Relaxed point defects in TaSi2 (P6422)

Each is one defect in a periodic cell, named by the atoms that it adds and removes. Nearby atoms may have rearranged, and its site needn't be the most stable one. Unless it was free, the lattice is the bulk crystal's, which may come from another functional.

Tc in place of one Ta atom (Si48Ta23Tc), relaxed in r2SCAN:
72
Lattice="4.7795 8.2783 0 4.7795 -8.2783 0 0 0 -13.1106" pbc="T T T"
Ta 4.779 -4.139 -13.106
Si 4.759 1.311 -13.101
Si 4.8 6.967 -13.101
Ta 3.609 -6.216 -10.937
Si 6.038 -4.802 -10.933
Si 3.52 -3.477 -10.933
Ta 5.95 -2.063 -10.937
Si 8.428 -0.655 -10.927
Si 3.61 -0.635 -10.946
Si 1.169 0.635 -10.946
Si 5.911 0.655 -10.927
Ta 3.6 2.085 -10.918
Si 6.023 3.48 -10.924
Si 3.536 4.798 -10.924
Ta 5.959 6.193 -10.918
Si 3.527 -4.8 -8.745
Si 6.032 -3.479 -8.745
Ta 3.582 -2.066 -8.747
Si 1.139 -0.656 -8.743
Si 5.909 -0.657 -8.742
Si 3.64 0.656 -8.743
Si 8.429 0.657 -8.742
Ta 1.197 2.066 -8.747
Ta 5.972 2.066 -8.742
Si 3.523 3.483 -8.736
Si 6.036 4.795 -8.736
Ta 3.587 6.212 -8.742
Si 4.783 -6.966 -6.554
Ta 4.779 -4.139 -6.556
Si 2.39 -2.824 -6.555
Si 7.169 -2.824 -6.555
Si 4.776 -1.313 -6.554
Ta 2.39 0 -6.555
Ta 7.169 0 -6.555
Si 4.776 1.313 -6.556
Si 2.39 2.824 -6.555
Si 7.169 2.824 -6.555
Ta 4.779 4.139 -6.555
Si 4.783 6.966 -6.556
Ta 3.587 -6.212 -4.368
Si 6.036 -4.795 -4.375
Si 3.523 -3.483 -4.375
Ta 1.197 -2.066 -4.364
Ta 5.972 -2.066 -4.368
Si 3.64 -0.656 -4.367
Si 8.429 -0.657 -4.368
Si 1.139 0.656 -4.367
Si 5.909 0.657 -4.368
Ta 3.582 2.066 -4.364
Si 6.032 3.479 -4.366
Si 3.527 4.8 -4.366
Ta 5.959 -6.193 -2.192
Si 3.536 -4.798 -2.187
Si 6.023 -3.48 -2.187
Ta 3.6 -2.085 -2.192
Si 5.911 -0.655 -2.184
Si 1.169 -0.635 -2.164
Si 3.61 0.635 -2.164
Si 8.428 0.655 -2.184
Ta 5.95 2.063 -2.173
Si 3.52 3.477 -2.178
Si 6.038 4.802 -2.178
Ta 3.609 6.216 -2.173
Si 4.8 -6.967 -0.009
Si 2.39 -2.816 0
Si 7.169 -2.827 0
Si 4.759 -1.311 -0.009
Tc 2.39 0 0
Ta 7.169 0 0
Si 2.39 2.816 0
Si 7.169 2.827 0
Ta 4.779 4.139 -0.004
